Relaxed structures from a DFT study of the aqueous equilibrium [HfF(OH)3(H2O)3] ⇌ [HfF(OH)4(H2O)2]⁻ + H⁺

They can include metastable forms and fragments. Learned potentials proposed many of the starting structures.

A dissolved species (1 F, 7 H, 1 Hf and 5 O atoms, singlet), relaxed in B3LYP-D4 in a continuum of water:
14
pbc="F F F"
Hf 0.225 -0.163 0.654
F -0.118 -2.125 0.329
O -1.871 -0.164 -0.404
O 2.155 -0.261 1.226
O -0.586 -0.156 2.491
O 0.989 -0.401 -1.573
O 0.133 1.8 0.183
H -2.143 -0.962 -0.887
H -2.112 0.59 -0.965
H 2.915 -0.215 0.629
H -0.771 0.626 3.03
H 0.873 0.354 -2.172
H 0.722 -1.187 -2.076
H -0.412 2.264 -0.465

A dissolved species (1 F, 5 H, 1 Hf and 4 O atoms, singlet), relaxed in B3LYP-D4 in a continuum of water:
11
pbc="F F F"
Hf 0.241 0.794 -0.236
F 0.816 2.623 -0.745
O -1.73 1.137 -0.292
O -0.456 -1.35 0.249
O 1.116 0.829 1.568
O 1.266 -0.151 -1.674
H -1.113 -1.47 0.955
H 1.088 -1.036 -2.022
H 0.974 0.167 2.258
H -2.427 0.486 -0.453
H 0.225 -2.029 0.392

A dissolved species (1 F, 9 H, 1 Hf and 6 O atoms, singlet), relaxed in B3LYP-D4 in a continuum of water:
17
pbc="F F F"
Hf 0.138 0.655 -0.279
F 0.474 2.597 -0.759
O 0.635 0.294 -2.221
O -0.53 0.049 1.884
O -1.813 1.365 -0.208
O 1.214 -1.445 0.066
O 1.867 0.974 0.823
O -1.333 -1.176 -0.684
H 2.121 1.901 0.929
H -2.241 -0.837 -0.616
H 2.129 -1.259 0.336
H -1.895 2.326 -0.274
H 0.071 -0.525 2.386
H 0.587 -0.608 -2.566
H -1.414 -0.342 1.976
H 1.278 -2.03 -0.707
H -1.288 -1.938 -0.084

A dissolved species (1 F, 7 H, 1 Hf and 5 O atoms, singlet), relaxed in B3LYP-D4 in a continuum of water:
14
pbc="F F F"
Hf 0.584 -0.522 -0.294
F 1.816 -1.898 0.464
O -0.981 1.117 -0.821
O -1.034 -1.713 -0.547
O 1.609 1.104 0.343
O -0.318 -0.365 1.884
O 1.244 -0.619 -2.193
H -1.925 0.891 -0.79
H -0.21 0.456 2.39
H 1.319 1.917 0.775
H 1.977 -0.095 -2.546
H -1.96 -1.6 -0.297
H -1.227 -0.667 2.043
H -0.894 1.994 -0.412

A dissolved species with 12 outer waters (1 F, 31 H, 1 Hf and 17 O atoms, singlet), relaxed in B3LYP-D4 in a continuum of water:
50
pbc="F F F"
Hf -0.461 -1.406 0.762
F -0.806 -3.366 0.277
O -2.441 -1.178 -0.316
O 1.49 -1.563 1.289
O -1.21 -1.648 2.621
O 0.291 -1.315 -1.441
O -0.47 0.65 0.718
H -3.294 -1.527 0.073
H -2.613 -0.299 -0.741
H 2.198 -1.557 0.611
H -0.95 -1.035 3.347
H 0.155 -0.463 -1.941
H -0.035 -2.06 -2.006
H -1.168 1.145 0.262
O -4.64 -2.22 0.766
H -4.3 -2.51 1.654
H -5.32 -1.556 0.958
O 3.103 -1.559 -1.057
H 2.178 -1.482 -1.367
H 3.513 -0.689 -1.276
O 2.132 0.33 3.144
H 2.034 1.132 2.588
H 1.948 -0.404 2.502
O 1.494 2.315 1.208
H 0.707 1.705 1.052
H 1.124 3.126 1.587
O 2.299 5.08 -2.345
H 1.554 5.403 -2.876
H 3.071 5.183 -2.923
O 4.214 0.915 -1.652
H 3.431 1.521 -1.651
H 4.554 0.943 -2.559
O 1.971 2.473 -1.493
H 1.823 2.512 -0.515
H 2.079 3.405 -1.795
O -0.643 -3.671 -2.414
H -0.832 -3.786 -1.457
H -1.513 -3.65 -2.842
O -0.207 0.095 4.56
H -0.657 0.954 4.541
H 0.653 0.246 4.087
O -2.47 1.285 -1.423
H -1.654 1.286 -1.979
H -3.178 1.646 -1.976
O -0.02 1.063 -2.639
H 0.701 1.632 -2.251
H 0.1 1.095 -3.6
O -3.46 -3.015 3.072
H -2.61 -2.499 2.968
H -3.865 -2.68 3.887

A dissolved species with 12 outer waters (1 F, 31 H, 1 Hf and 17 O atoms, singlet), relaxed in B3LYP-D4 in a continuum of water:
50
pbc="F F F"
Hf 0.499 0.159 1.04
F -0.317 -1.585 1.74
O -1.464 0.176 -0.093
O 2.296 -0.254 1.913
O -0.33 1.297 2.508
O 1.155 -1.049 -0.798
O 1.167 1.75 -0.05
H -1.728 -0.712 -0.47
H -1.544 0.822 -0.842
H 2.962 0.445 1.996
H 0.278 1.863 3.036
H 0.889 -0.634 -1.66
H 0.894 -2.004 -0.863
H 0.63 2.532 -0.281
O 0.295 -3.618 -0.852
H 0.576 -3.916 0.054
H 0.632 -4.273 -1.482
O -1.487 1.928 -2.165
H -1.228 2.765 -1.699
H -2.307 2.116 -2.645
O 3.138 2.77 1.511
H 2.449 2.448 0.866
H 3.486 3.591 1.134
O 3.435 -2.696 1.731
H 3.847 -2.752 0.856
H 3.056 -1.776 1.778
O -2.083 -2.205 -1.164
H -1.298 -2.781 -1.018
H -2.073 -2.023 -2.137
O 1.595 2.914 3.78
H 2.188 2.952 2.988
H 1.301 3.826 3.918
O 0.974 -3.967 1.732
H 0.436 -3.159 1.883
H 1.898 -3.619 1.743
O 0.271 0.08 -3.107
H 0.918 0.423 -3.742
H -0.288 0.851 -2.839
O -1.844 -1.549 -3.813
H -1.026 -1.011 -3.693
H -1.581 -2.291 -4.377
O -0.635 3.897 -0.564
H -0.543 4.85 -0.714
H -1.168 3.783 0.268
O -2.017 3.212 1.64
H -1.421 2.488 1.987
H -2.079 3.855 2.362
O -4.434 -3.193 -0.122
H -4.775 -3.852 -0.743
H -3.594 -2.874 -0.53

A dissolved species with 12 outer waters (1 F, 35 H, 1 Hf and 19 O atoms, singlet), relaxed in B3LYP-D4 in a continuum of water:
56
pbc="F F F"
Hf 0.307 -0.239 -0.37
F -0.207 -1.958 -1.37
O -1.855 0.105 -1.136
O 2.321 0.253 -0.27
O -0.652 -0.355 1.464
O 0.636 0.251 -2.598
O 0.032 1.868 -0.246
H -2.511 -0.619 -0.942
H -2.279 0.953 -0.881
H 2.651 1.072 -0.694
H -1.357 0.294 1.675
H 0.745 1.212 -2.786
H -0.036 -0.089 -3.248
H 0.539 2.3 0.475
O 2.811 0.829 2.396
H 2.169 0.292 2.912
H 2.661 0.559 1.456
O 1.38 -1.939 0.746
H 1.029 -2.503 1.481
H 2.357 -2.04 0.701
O -2.114 -2.603 1.687
H -2.745 -2.448 2.406
H -1.589 -1.754 1.613
O -2.447 2.622 -0.166
H -1.445 2.49 -0.194
H -2.644 3.454 -0.619
O -2.112 -2.841 -2.929
H -1.339 -2.633 -2.348
H -1.962 -3.739 -3.261
O -3.529 -1.95 -0.648
H -3.075 -2.315 0.146
H -3.204 -2.477 -1.407
O -1.147 -0.689 -4.424
H -1.591 -1.465 -4.009
H -1.856 -0.046 -4.576
O -2.721 1.401 2.257
H -2.779 1.942 1.435
H -3.542 0.887 2.277
O 4.066 -1.7 0.152
H 3.557 -0.873 -0.079
H 4.626 -1.449 0.902
O 3.409 2.626 -1.422
H 4.047 2.399 -2.115
H 2.594 2.896 -1.903
O 0.375 -3.341 2.849
H 0.497 -2.535 3.395
H -0.555 -3.277 2.541
O 1.419 3.135 1.879
H 1.977 2.358 2.14
H 2.047 3.786 1.531
O 0.781 -0.68 3.676
H 0.343 -0.226 4.411
H 0.203 -0.516 2.872
O 0.895 2.968 -2.45
H 0.334 3.67 -2.812
H 0.484 2.677 -1.575

A dissolved species with 12 outer waters (1 F, 35 H, 1 Hf and 19 O atoms, singlet), relaxed in B3LYP-D4 in a continuum of water:
56
pbc="F F F"
Hf 0.153 -0.496 -0.262
F 0.046 -1.924 -1.687
O -2.019 -0.156 -1.127
O 2.174 -0.006 -0.502
O -1.199 -1.524 1.03
O 0.374 0.566 -2.394
O -0.477 1.476 0.234
H -2.356 -0.914 -1.658
H -2.21 0.646 -1.672
H 2.325 0.361 -1.384
H -2.013 -1.02 1.17
H 0.139 1.521 -2.384
H -0.194 0.134 -3.08
H 0.169 1.943 0.785
O 1.029 0.08 1.978
H 0.316 0.175 2.671
H 1.633 -0.603 2.309
O 1.29 -2.359 0.66
H 0.931 -2.698 1.509
H 2.277 -2.405 0.743
O -2.848 -2.348 -2.592
H -2.671 -2.928 -1.805
H -3.802 -2.399 -2.752
O -1.155 -0.762 -4.271
H -1.732 -1.349 -3.738
H -1.766 -0.18 -4.747
O -2.208 -3.669 -0.297
H -1.829 -2.899 0.213
H -2.964 -3.971 0.227
O 4.345 0.095 0.961
H 5.065 0.419 0.401
H 3.519 0.125 0.381
O 2.106 2.637 1.703
H 1.842 1.706 1.885
H 1.713 3.16 2.418
O -2.6 1.448 1.849
H -1.847 1.502 1.19
H -2.905 2.359 1.967
O -0.203 -3.013 2.942
H -0.707 -2.397 2.333
H 0.063 -2.462 3.693
O -0.328 3.188 -1.77
H -0.485 2.609 -0.968
H 0.573 3.545 -1.599
O -0.951 0.422 3.758
H -0.739 1.093 4.424
H -1.622 0.847 3.162
O 2.235 3.814 -0.825
H 2.183 3.362 0.05
H 2.924 3.335 -1.309
O -2.661 2.006 -2.723
H -1.908 2.612 -2.567
H -3.438 2.485 -2.397
O 3.986 -2.588 0.976
H 4.255 -1.635 1.036
H 4.175 -2.963 1.85

A dissolved species (1 F, 6 H, 1 Hf and 5 O atoms, charge -1, singlet), relaxed in B3LYP-D4 in a continuum of water:
13
pbc="F F F"
Hf -0.345 0.159 -0.465
F -1.644 -1.151 -1.357
O 1.112 1.28 0.489
O 1.16 -1.007 -1.315
O -0.138 -1.535 1.219
O -1.753 0.802 0.899
O -0.745 1.51 -1.939
H -0.309 2.373 -1.962
H 2.044 1.209 0.241
H -0.337 -1.269 2.131
H 2.075 -0.92 -1.015
H -1.846 0.527 1.82
H 0.725 -1.978 1.255

A dissolved species (1 F, 4 H, 1 Hf and 4 O atoms, charge -1, singlet), relaxed in B3LYP-D4 in a continuum of water:
10
pbc="F F F"
Hf -0.433 0.079 0.158
F -2.185 0.673 1.024
O -1.439 -1.462 -0.717
O 1.323 -0.532 -0.708
O 0.315 -0.1 2.051
O -0.377 1.911 -0.743
H 2.195 -0.135 -0.585
H 1.213 -0.443 2.155
H 0.347 2.097 -1.357
H -0.96 -2.087 -1.279

A dissolved species (1 F, 6 H, 1 Hf and 5 O atoms, charge -1, singlet), relaxed in B3LYP-D4 in a continuum of water:
13
pbc="F F F"
Hf -0.293 -0.272 -0.46
F -1.913 0.582 -1.385
O 1.404 -0.935 0.53
O -1.471 -1.209 0.95
O 0.845 1.215 -1.365
O -0.303 -1.73 -1.886
O -0.536 1.488 1.148
H -1.601 -0.952 1.872
H 0.361 -2.433 -1.887
H 1.685 1.513 -0.993
H -0.637 1.225 2.077
H 2.287 -0.647 0.263
H 0.169 2.156 1.137

A dissolved species (1 F, 6 H, 1 Hf and 5 O atoms, charge -1, singlet), relaxed in B3LYP-D4 in a continuum of water:
13
pbc="F F F"
Hf 0.04 -0.547 -0.015
F 0.392 -1.256 -1.908
O -0.112 1.569 -1.123
O 0.302 -2.395 0.805
O -0.507 0.334 1.785
O -1.978 -0.549 -0.504
O 1.986 0.119 0.177
H -1.003 1.954 -1.151
H 0.475 2.277 -0.814
H 0.545 -3.161 0.266
H 0.177 0.668 2.38
H -2.621 -0.039 0.006
H 2.303 1.027 0.096

A dissolved species (1 F, 4 H, 1 Hf and 4 O atoms, charge -1, singlet), relaxed in B3LYP-D4 in a continuum of water:
10
pbc="F F F"
Hf 0.264 0.051 0.38
F 1.376 -0.059 2.09
O -1.307 -0.644 1.486
O 1.568 -1.301 -0.423
O 0.662 2.048 0.308
O -0.848 0.169 -1.339
H -2.167 -0.732 1.052
H 1.45 -1.555 -1.349
H 0.307 2.579 -0.419
H -1.305 -0.556 -1.785

A dissolved species (1 F, 6 H, 1 Hf and 5 O atoms, charge -1, singlet), relaxed in B3LYP-D4 in a continuum of water:
13
pbc="F F F"
Hf -0.055 0.103 -0.573
F -0.776 1.942 -1.097
O 0.698 -0.346 -2.411
O 1.615 1.06 0.204
O 0.481 -1.614 0.469
O -1.089 0.791 1.511
O -1.893 -0.778 -0.911
H 1.573 -0.041 -2.685
H 2.234 0.656 0.826
H 1.279 -1.627 1.014
H -1.3 0.048 2.1
H -0.517 1.375 2.036
H -2.25 -1.568 -0.485

A dissolved species (1 F, 4 H, 1 Hf and 4 O atoms, charge -1, singlet), relaxed in B3LYP-D4 in a continuum of water:
10
pbc="F F F"
Hf 0.078 0.11 -0.282
F 0.679 0.305 -2.226
O -0.534 -0.096 1.66
O -0.064 2.141 -0.181
O -1.51 -1.008 -0.918
O 1.869 -0.816 0.047
H 2.087 -1.081 0.951
H -0.688 -0.906 2.164
H -0.332 2.561 0.648
H -1.585 -1.209 -1.862

A dissolved species (1 F, 8 H, 1 Hf and 6 O atoms, charge -1, singlet), relaxed in B3LYP-D4 in a continuum of water:
16
pbc="F F F"
Hf 0.234 -0.472 0.203
F -0.973 -0.92 1.851
O 1.275 -2.057 1.059
O 0.95 1.189 1.231
O 0.114 1.099 -1.692
O -1.816 0.896 0.203
O -0.968 -1.603 -1.048
O 1.967 -0.527 -0.992
H -1.785 -1.267 -1.438
H 0.088 2.034 -1.433
H -1.694 1.859 0.19
H 2.615 -1.205 -0.763
H 0.354 1.744 1.752
H 0.794 -2.41 1.821
H -2.171 0.691 1.085
H 1.016 0.948 -2.029

A dissolved species with 12 outer waters (1 F, 30 H, 1 Hf and 17 O atoms, charge -1, singlet), relaxed in B3LYP-D4 in a continuum of water:
49
pbc="F F F"
Hf -0.581 -0.195 -0.836
F -2.034 0.676 -2.048
O 0.836 -0.789 0.603
O -2.123 -0.353 0.587
O 0.814 0.471 -2.198
O -0.732 -2.047 -1.647
O -0.279 1.913 0.049
H -2.779 0.358 0.731
H -1.023 -2.83 -1.132
H 1.01 1.393 -2.454
H -0.639 2.127 0.946
H 1.021 -1.745 0.693
H 0.64 2.283 0.03
O -3.027 -2.698 1.477
H -2.879 -2.685 2.435
H -2.714 -1.804 1.154
O 3.226 -0.689 -2.093
H 3.488 -0.447 -1.183
H 2.338 -0.239 -2.185
O -1.243 2.342 2.557
H -0.822 2.99 3.141
H -0.954 1.444 2.868
O -3.403 2.851 -1.376
H -2.804 3.608 -1.453
H -2.869 2.073 -1.672
O 1.818 -3.093 -2
H 2.409 -2.304 -2.035
H 0.909 -2.702 -1.987
O -0.652 -0.281 2.89
H 0.126 -0.424 2.303
H -1.36 -0.379 2.204
O -1.283 -4.271 0.037
H -0.378 -4.143 0.392
H -1.879 -3.761 0.636
O 2.295 2.789 -0.018
H 2.742 1.942 0.252
H 2.568 3.461 0.623
O 1.675 3.165 -2.677
H 2.017 3.122 -1.755
H 2.463 3.148 -3.239
O -3.732 1.977 1.247
H -3.616 2.376 0.354
H -2.934 2.239 1.749
O 1.385 -3.62 0.631
H 1.689 -3.532 -0.31
H 2.094 -4.079 1.104
O 3.208 0.328 0.566
H 2.301 -0.114 0.64
H 3.666 0.148 1.4

A dissolved species with 12 outer waters (1 F, 30 H, 1 Hf and 17 O atoms, charge -1, singlet), relaxed in B3LYP-D4 in a continuum of water:
49
pbc="F F F"
Hf -0.459 0.221 0.413
F -1.836 1.339 -0.641
O 1.148 -0.623 1.396
O -1.846 -0.691 1.699
O 0.936 1.538 -0.483
O -0.632 -1.264 -0.969
O -0.689 1.853 2.018
H -2.153 -0.241 2.498
H -0.415 -2.186 -0.712
H 1.863 1.297 -0.287
H -0.556 1.57 2.964
H 2.05 -0.419 1.088
H -0.155 2.664 1.841
O -0.125 -3.864 0.015
H 0.826 -4.01 0.131
H -0.467 -3.685 0.925
O -1.153 -3.145 2.476
H -1.941 -3.635 2.753
H -1.48 -2.242 2.191
O -0.79 -0.736 -3.568
H -0.757 -1.012 -2.606
H -0.463 -1.501 -4.064
O 0.739 3.856 0.843
H 0.885 3.063 0.252
H 1.616 4.081 1.188
O -0.467 0.845 4.493
H 0.091 1.314 5.131
H -0.018 -0.03 4.344
O -4.02 -1.705 0.312
H -4.095 -1.079 -0.44
H -3.254 -1.356 0.827
O 3.495 -0.186 -2.685
H 2.646 0.27 -2.922
H 3.34 -1.123 -2.879
O 0.769 -1.503 3.87
H 0.098 -2.189 3.688
H 1 -1.182 2.951
O 1.16 1.173 -3.134
H 0.467 0.511 -3.377
H 1.009 1.355 -2.163
O -3.996 0.225 -1.778
H -4.728 0.856 -1.708
H -3.219 0.694 -1.396
O 3.509 0.328 0.009
H 3.592 0.107 -0.953
H 4.306 0.83 0.234
O 1.085 3.46 -4.641
H 1.963 3.525 -5.044
H 1.119 2.63 -4.102

A dissolved species with 12 outer waters (1 F, 34 H, 1 Hf and 19 O atoms, charge -1, singlet), relaxed in B3LYP-D4 in a continuum of water:
55
pbc="F F F"
Hf 0.08 -0.027 -0.751
F -0.963 0.916 -2.279
O 2.042 -0.356 -0.014
O -0.388 -0.833 1.111
O 0.057 1.957 0.01
O 0.051 -1.847 -1.753
O -2.579 2.117 0.695
H 0.134 -1.552 1.515
H 0.641 -2.554 -1.455
H 0.405 2.143 0.902
H -2.512 1.803 1.614
H 2.71 -0.037 -0.638
H -1.626 2.183 0.415
O 1.633 0.625 -2.459
H 1.695 1.609 -2.398
H 1.247 0.43 -3.351
O -2.352 -0.339 -0.506
H -2.647 0.535 -0.139
H -2.344 -0.931 0.266
O 1.553 3.289 -1.759
H 0.981 3.842 -2.312
H 0.948 2.898 -1.062
O 0.675 2.407 2.781
H -0.13 1.855 2.982
H 0.574 3.234 3.275
O 2.701 0.547 2.431
H 2.058 1.271 2.6
H 2.46 0.206 1.524
O 0.93 -3.103 2.351
H 1.552 -3.166 1.592
H 1.397 -2.57 3.031
O 2.017 -1.328 4.198
H 2.319 -0.616 3.561
H 2.778 -1.525 4.764
O -1.173 -2.007 -4.102
H -2.069 -1.7 -3.845
H -0.692 -2.039 -3.226
O -2.806 1.467 -4.066
H -2.087 1.347 -3.397
H -3.298 2.248 -3.772
O 2.438 -3.007 0.03
H 3.389 -3.184 0.057
H 2.352 -2.011 -0.001
O 0.59 -0.063 -4.916
H 0.114 0.683 -5.31
H -0.115 -0.726 -4.695
O -3.621 -1.001 -3.002
H -3.249 -0.852 -2.107
H -3.517 -0.126 -3.437
O -1.376 0.681 3.064
H -1.142 0.202 3.891
H -1.031 0.091 2.329
O -0.412 -0.663 5.313
H -0.868 -1.499 5.488
H 0.475 -0.925 4.962

A dissolved species with 12 outer waters (1 F, 34 H, 1 Hf and 19 O atoms, charge -1, singlet), relaxed in B3LYP-D4 in a continuum of water:
55
pbc="F F F"
Hf 0.474 0.061 0.188
F -0.845 1.061 -1.064
O 2.382 -0.507 0.944
O 0.02 -0.367 2.185
O 0.808 2.054 0.852
O 0.765 -1.555 -1.185
O -1.395 3.106 2.065
H 0.767 -0.171 2.769
H 1.694 -1.697 -1.414
H 1.484 2.087 1.554
H -1.642 2.403 2.703
H 3.086 -0.521 0.281
H -0.578 2.744 1.627
O 1.995 0.914 -1.398
H 2.219 1.829 -1.165
H 1.717 0.944 -2.358
O -1.515 -1.173 0.178
H -2.288 -0.798 0.699
H -1.328 -2.071 0.52
O 1.163 1.088 -3.938
H 0.572 1.846 -3.72
H 0.579 0.293 -3.946
O -3.584 -0.04 1.404
H -3.541 0.801 0.887
H -3.175 0.202 2.267
O 3.058 1.419 2.7
H 2.858 0.65 2.097
H 2.751 1.137 3.574
O -0.442 3.086 -2.81
H -0.734 2.347 -2.235
H 0.145 3.589 -2.199
O -0.31 -1.233 -3.597
H -0.046 -1.984 -4.148
H 0.099 -1.403 -2.694
O 2.094 -2.912 2.142
H 2.885 -3.438 1.952
H 2.256 -2.03 1.702
O 1.044 4.196 -0.727
H 0.983 3.402 -0.117
H 1.992 4.344 -0.854
O -0.011 -3.593 0.423
H 0.672 -3.465 1.123
H 0.293 -2.96 -0.28
O -2.822 -1.463 -2.35
H -2.432 -1.38 -1.456
H -2.035 -1.396 -2.932
O -3.051 2.29 -0.006
H -2.546 2.695 0.741
H -2.342 1.849 -0.518
O 0.022 -6.189 -0.453
H 0.042 -5.246 -0.15
H 0.9 -6.342 -0.832
O -1.984 0.741 3.494
H -1.208 0.278 3.048
H -1.962 0.48 4.426
